Relaxed surfaces of Sr4GeTi3O12 (P4/m)

Miller indices refer to the conventional cell with roughly a = 5.5 Å, c = 7.8 Å. A slab's termination, or an adsorbate's site, needn't be the most stable one. Unless it was free, the lattice is the bulk crystal's, which may come from another functional.

A (102) slab (4 Ge, 48 O, 16 Sr and 12 Ti atoms), relaxed in r2SCAN with the first 24 atoms held:
80
Lattice="5.4848 0 0 0 13.4406 0 0 0 28.1686" pbc="T T F"
O 1.372 1.093 12.527
O 4.159 1.131 12.5
O 4.036 7.785 12.547
O 1.291 7.914 12.455
Ge 0 0.011 13.293
Sr 0 3.361 13.278
O 2.742 3.367 13.287
Ti 0 6.732 13.293
Sr 0 10.102 13.308
O 2.742 10.096 13.299
O 1.449 5.678 14.039
O 4.194 5.549 14.13
O 1.326 12.332 14.086
O 4.113 12.37 14.059
O 0 1.112 14.846
Sr 2.742 1.123 14.862
Ti 2.742 4.494 14.877
O 0 7.876 14.908
Sr 2.742 7.864 14.892
Ti 2.742 11.214 14.877
O 1.291 3.438 15.625
O 4.036 3.309 15.716
O 1.372 10.058 15.696
O 4.159 10.096 15.669
O 2.82 0.989 7.364
O 2.739 7.646 7.372
Sr 2.704 9.843 8.423
Sr 2.808 3.162 8.47
O 5.466 3.141 8.729
Ti 2.759 6.584 8.721
O 0.05 9.812 8.676
Ti 2.677 13.34 8.678
O 1.122 12.437 9.058
O 4.211 5.571 9.225
O 3.922 12.067 9.185
O 1.38 5.484 9.259
Ti 5.47 11.091 9.899
Ge 0.012 4.391 10.006
O 2.755 1.1 10.084
O 2.735 7.841 10.069
Sr 0.001 1.134 10.233
Sr 5.478 7.792 10.227
O 1.531 10.201 10.839
O 4.068 3.419 10.942
O 1.347 3.358 10.978
O 4.226 9.989 10.998
O 0.01 5.592 11.622
Ti 2.743 2.297 11.736
Sr 2.743 5.563 11.749
Ti 2.751 9.049 11.717
O 5.468 12.382 11.728
Sr 2.755 12.327 11.767
Ti 0.006 2.207 16.425
Sr 0.003 5.679 16.415
Ge 5.484 8.963 16.425
Sr 0.015 12.383 16.386
O 2.749 5.596 16.467
O 2.727 12.284 16.469
O 1.471 1.227 17.182
O 1.299 7.868 17.246
O 4.129 7.914 17.208
O 4.267 1.033 17.332
Sr 2.732 10.142 17.921
Sr 2.736 3.465 17.956
O 0.002 10.099 18.014
O 5.478 3.43 18.062
Ti 2.751 6.903 18.201
Ti 2.735 0.166 18.269
O 1.388 5.644 18.981
O 4.184 5.71 18.957
O 1.205 12.556 18.967
O 3.884 12.227 19.09
Ge 0.014 4.625 19.428
Ti 5.424 11.305 19.439
O 2.782 1.423 19.511
O 2.744 8.108 19.484
Sr 5.464 1.407 19.732
Sr 0.028 8.023 19.683
O 0.071 10.201 20.747
O 5.482 3.612 20.773

A (100) slab (2 Ge, 24 O, 8 Sr and 6 Ti atoms), relaxed in r2SCAN with the first 16 atoms held:
40
Lattice="5.4848 0 0 0 7.7665 0 0 0 26.3231" pbc="T T F"
Ti 2.742 0 11.768
Sr 0 1.923 11.768
O 2.742 1.934 11.768
Ti 2.742 3.883 11.768
Sr 0 5.843 11.768
O 2.742 5.832 11.768
O 4.159 0 13.138
O 1.291 3.883 13.061
O 1.372 0 13.185
O 4.036 3.883 13.219
Ge 0 0 14.511
O 0 1.904 14.511
Sr 2.742 1.923 14.511
Ti 0 3.883 14.511
Sr 2.742 5.843 14.511
O 0 5.863 14.511
O 1.451 0 7.908
O 3.858 3.883 7.984
Sr 2.688 1.907 8.923
Sr 2.688 5.86 8.923
Ge 0.183 0 9.117
O 5.483 1.926 9.052
Ti 5.23 3.883 9.071
O 5.483 5.841 9.052
O 4.042 0 10.112
O 1.62 3.883 10.182
O 1.259 0 10.579
O 4.333 3.883 10.643
O 4.007 0 15.68
O 1.585 3.883 15.686
O 1.211 0 15.973
O 4.357 3.883 16.097
Ti 3.051 0 17.235
Sr 0.051 1.937 17.244
Ti 2.526 3.883 17.247
Sr 0.051 5.83 17.244
O 2.762 1.929 17.315
O 2.762 5.837 17.315
O 4.42 0 18.312
O 1.149 3.883 18.323

A (001) slab (2 Ge, 24 O, 8 Sr and 6 Ti atoms), relaxed in r2SCAN with the first 20 atoms held:
40
Lattice="5.4848 0 0 0 5.4848 0 0 0 28.9842" pbc="T T F"
O 0 0 11.538
Sr 2.742 0 11.558
Sr 0 2.742 11.558
O 2.742 2.742 11.569
Ti 0 0 13.518
O 4.036 1.291 13.518
O 1.291 1.449 13.518
Ti 2.742 2.742 13.518
O 4.194 4.036 13.518
O 1.449 4.194 13.518
O 0 0 15.497
Sr 2.742 0 15.478
Sr 0 2.742 15.478
O 2.742 2.742 15.467
Ge 0 0 17.401
O 1.372 1.326 17.401
O 4.159 1.372 17.401
Ti 2.742 2.742 17.401
O 1.326 4.113 17.401
O 4.113 4.159 17.401
O 0 0 7.725
O 2.742 2.742 7.679
Sr 2.742 0 7.877
Sr 0 2.742 7.877
Ge 0 0 9.606
O 1.357 1.346 9.631
O 4.138 1.357 9.631
Ti 2.742 2.742 9.582
O 1.346 4.128 9.631
O 4.128 4.138 9.631
O 0 0 19.304
Sr 2.742 0 19.444
Sr 0 2.742 19.444
O 2.742 2.742 19.357
Ti 0 0 21.16
Ti 2.742 2.742 21.198
O 1.366 1.372 21.271
O 4.113 1.366 21.271
O 1.372 4.119 21.271
O 4.119 4.113 21.271
